Relaxed structures: Pm-3m FeNi3(100) on Fm-3m Au(111)

3 cells of FeNi3(100) on 5 of Au(111), with [011] along [1-21]; the film is strained by +1.6% and −2.2% in the plane and +0.4% along its normal. The learned potential PET-MAD placed the film on the substrate, for up to three pairs of terminations. DFT then relaxed up to 6 Å on each side of the interface, with the rest of the substrate held and the rest of the film rigid, and the same atoms of each slab alone.

The interface (25 Au, 12 Fe and 36 Ni atoms), relaxed in r2SCAN+rVV10:
73
Lattice="0 5.0357 0 -7.2684 -2.5178 0 0 0 38.4" pbc="T T F"
Au -7.267 -0.842 7.172
Au -4.36 -0.842 7.172
Au -5.813 1.676 7.172
Au -2.906 1.676 7.172
Au -1.452 4.194 7.172
Au -5.814 -0.004 9.6
Au -2.907 -0.004 9.6
Au -4.361 2.514 9.6
Au -1.454 2.514 9.6
Au 0 5.032 9.6
Au -5.815 -1.679 11.971
Au -4.361 0.839 11.971
Au -1.454 0.839 11.971
Au -2.907 3.357 11.971
Au 0 3.357 11.971
Au -7.255 -0.824 14.345
Au -4.363 -0.8 14.336
Au -5.802 1.677 14.332
Au -2.887 1.696 14.339
Au -1.471 4.189 14.332
Au -0.035 5.014 16.631
Au -2.981 0.091 16.749
Au -4.338 2.615 16.658
Au -5.839 0.029 16.834
Au -1.416 2.516 16.789
Fe -7.121 -1.232 18.878
Ni -7.117 1.258 18.925
Fe -4.666 1.291 18.88
Fe -2.276 3.809 18.901
Ni -4.684 -1.206 18.951
Ni -2.264 1.293 18.977
Ni -5.901 2.547 20.647
Ni -5.9 0.034 20.671
Ni -3.475 0.031 20.683
Ni -1.047 0.028 20.662
Ni -3.482 2.55 20.672
Ni -1.052 2.551 20.68
Fe -7.109 -1.229 22.425
Ni -4.691 -1.229 22.432
Ni -7.108 1.293 22.433
Fe -4.69 1.292 22.427
Ni -2.264 1.29 22.434
Fe -2.264 3.809 22.428
Ni -5.899 0.032 24.185
Ni -3.476 0.032 24.185
Ni -1.053 0.032 24.185
Ni -5.899 2.55 24.185
Ni -3.476 2.55 24.185
Ni -1.053 2.55 24.185
Fe -7.11 -1.227 25.943
Ni -4.688 -1.227 25.943
Ni -7.11 1.291 25.943
Fe -4.688 1.291 25.943
Ni -2.265 1.291 25.943
Fe -2.265 3.809 25.943
Ni -5.899 0.032 27.701
Ni -3.476 0.032 27.701
Ni -1.053 0.032 27.701
Ni -5.899 2.55 27.701
Ni -3.476 2.55 27.701
Ni -1.053 2.55 27.701
Fe -7.11 -1.227 29.46
Ni -4.688 -1.227 29.46
Ni -7.11 1.291 29.46
Fe -4.688 1.291 29.46
Ni -2.265 1.291 29.46
Fe -2.265 3.809 29.46
Ni -5.899 0.032 31.218
Ni -3.476 0.032 31.218
Ni -1.053 0.032 31.218
Ni -5.899 2.55 31.218
Ni -3.476 2.55 31.218
Ni -1.053 2.55 31.218

The strained slab of Pm-3m FeNi3(100) alone (12 Fe and 36 Ni atoms), relaxed in r2SCAN+rVV10:
48
Lattice="0 5.0357 0 -7.2684 -2.5178 0 0 0 25.6" pbc="T T F"
Fe -7.111 -1.224 6.626
Fe -4.688 1.294 6.626
Fe -2.265 3.812 6.626
Ni -4.688 -1.224 6.727
Ni -7.111 1.294 6.727
Ni -2.265 1.294 6.727
Ni -5.9 0.035 8.405
Ni -3.477 0.035 8.403
Ni -1.054 0.035 8.405
Ni -5.9 2.553 8.403
Ni -3.477 2.553 8.405
Ni -1.054 2.553 8.403
Fe -7.111 -1.224 10.16
Ni -4.688 -1.224 10.173
Ni -7.111 1.294 10.173
Fe -4.688 1.294 10.16
Ni -2.265 1.294 10.173
Fe -2.265 3.812 10.16
Ni -5.9 0.035 11.921
Ni -3.477 0.035 11.921
Ni -1.054 0.035 11.921
Ni -5.9 2.553 11.921
Ni -3.477 2.553 11.921
Ni -1.054 2.553 11.921
Fe -7.111 -1.224 13.679
Ni -4.688 -1.224 13.679
Ni -7.111 1.294 13.679
Fe -4.688 1.294 13.679
Ni -2.265 1.294 13.679
Fe -2.265 3.812 13.679
Ni -5.9 0.035 15.438
Ni -3.477 0.035 15.438
Ni -1.054 0.035 15.438
Ni -5.9 2.553 15.438
Ni -3.477 2.553 15.438
Ni -1.054 2.553 15.438
Fe -7.111 -1.224 17.196
Ni -4.688 -1.224 17.196
Ni -7.111 1.294 17.196
Fe -4.688 1.294 17.196
Ni -2.265 1.294 17.196
Fe -2.265 3.812 17.196
Ni -5.9 0.035 18.954
Ni -3.477 0.035 18.954
Ni -1.054 0.035 18.954
Ni -5.9 2.553 18.954
Ni -3.477 2.553 18.954
Ni -1.054 2.553 18.954

The interface (25 Au, 12 Fe and 36 Ni atoms), relaxed in r2SCAN+rVV10:
73
Lattice="0 5.0357 0 -7.2684 -2.5178 0 0 0 38.4" pbc="T T F"
Au -7.267 -0.842 7.186
Au -4.36 -0.842 7.186
Au -5.813 1.676 7.186
Au -2.906 1.676 7.186
Au -1.452 4.194 7.186
Au -5.814 -0.004 9.613
Au -2.907 -0.004 9.613
Au -4.361 2.514 9.613
Au -1.454 2.514 9.613
Au 0 5.032 9.613
Au -5.815 -1.679 11.984
Au -4.361 0.839 11.984
Au -1.454 0.839 11.984
Au -2.907 3.357 11.984
Au 0 3.357 11.984
Au -4.381 -0.846 14.344
Au -5.798 1.667 14.343
Au -2.89 1.692 14.365
Au -0.011 1.699 14.359
Au -1.462 4.187 14.368
Au -7.256 -2.491 16.654
Au -2.987 0.025 16.688
Au -5.888 0.026 16.791
Au -4.336 2.543 16.751
Au -1.468 2.543 16.88
Ni -5.035 -1.24 18.925
Ni -5.029 1.274 18.923
Ni -2.614 1.286 18.915
Ni -0.192 1.288 18.905
Ni -2.619 3.785 18.913
Ni -0.191 3.779 18.894
Fe -6.253 0.018 20.607
Ni -3.825 0.015 20.638
Fe -1.4 0.015 20.584
Ni -6.248 2.534 20.626
Fe -3.819 2.534 20.61
Ni -1.4 2.535 20.651
Ni -5.037 -1.243 22.391
Ni -5.037 1.276 22.393
Ni -2.612 1.272 22.389
Ni -0.19 1.271 22.39
Ni -2.612 3.796 22.391
Ni -0.19 3.796 22.389
Fe -6.247 0.016 24.142
Ni -3.824 0.016 24.142
Fe -1.402 0.016 24.142
Ni -6.247 2.534 24.142
Fe -3.824 2.534 24.142
Ni -1.402 2.534 24.142
Ni -5.036 -1.243 25.9
Ni -5.036 1.275 25.9
Ni -2.613 1.275 25.9
Ni -0.19 1.275 25.9
Ni -2.613 3.793 25.9
Ni -0.19 3.793 25.9
Fe -6.247 0.016 27.659
Ni -3.824 0.016 27.659
Fe -1.402 0.016 27.659
Ni -6.247 2.534 27.659
Fe -3.824 2.534 27.659
Ni -1.402 2.534 27.659
Ni -5.036 -1.243 29.417
Ni -5.036 1.275 29.417
Ni -2.613 1.275 29.417
Ni -0.19 1.275 29.417
Ni -2.613 3.793 29.417
Ni -0.19 3.793 29.417
Fe -6.247 0.016 31.175
Ni -3.824 0.016 31.175
Fe -1.402 0.016 31.175
Ni -6.247 2.534 31.175
Fe -3.824 2.534 31.175
Ni -1.402 2.534 31.175

The strained slab of Pm-3m FeNi3(100) alone (12 Fe and 36 Ni atoms), relaxed in r2SCAN+rVV10:
48
Lattice="0 5.0357 0 -7.2684 -2.5178 0 0 0 25.6" pbc="T T F"
Ni -5.036 -1.243 6.719
Ni -5.036 1.275 6.719
Ni -2.613 1.274 6.719
Ni -0.191 1.274 6.719
Ni -2.613 3.792 6.719
Ni -0.191 3.792 6.719
Fe -6.247 0.016 8.372
Ni -3.825 0.016 8.417
Fe -1.402 0.016 8.372
Ni -6.247 2.533 8.417
Fe -3.825 2.533 8.372
Ni -1.402 2.533 8.417
Ni -5.036 -1.243 10.17
Ni -5.036 1.275 10.171
Ni -2.613 1.275 10.17
Ni -0.191 1.275 10.171
Ni -2.613 3.792 10.171
Ni -0.191 3.792 10.17
Fe -6.247 0.016 11.921
Ni -3.825 0.016 11.921
Fe -1.402 0.016 11.921
Ni -6.247 2.534 11.921
Fe -3.825 2.534 11.921
Ni -1.402 2.534 11.921
Ni -5.036 -1.243 13.679
Ni -5.036 1.275 13.679
Ni -2.613 1.275 13.679
Ni -0.191 1.275 13.679
Ni -2.613 3.792 13.679
Ni -0.191 3.792 13.679
Fe -6.247 0.016 15.438
Ni -3.825 0.016 15.438
Fe -1.402 0.016 15.438
Ni -6.247 2.534 15.438
Fe -3.825 2.534 15.438
Ni -1.402 2.534 15.438
Ni -5.036 -1.243 17.196
Ni -5.036 1.275 17.196
Ni -2.613 1.275 17.196
Ni -0.191 1.275 17.196
Ni -2.613 3.792 17.196
Ni -0.191 3.792 17.196
Fe -6.247 0.016 18.954
Ni -3.825 0.016 18.954
Fe -1.402 0.016 18.954
Ni -6.247 2.534 18.954
Fe -3.825 2.534 18.954
Ni -1.402 2.534 18.954
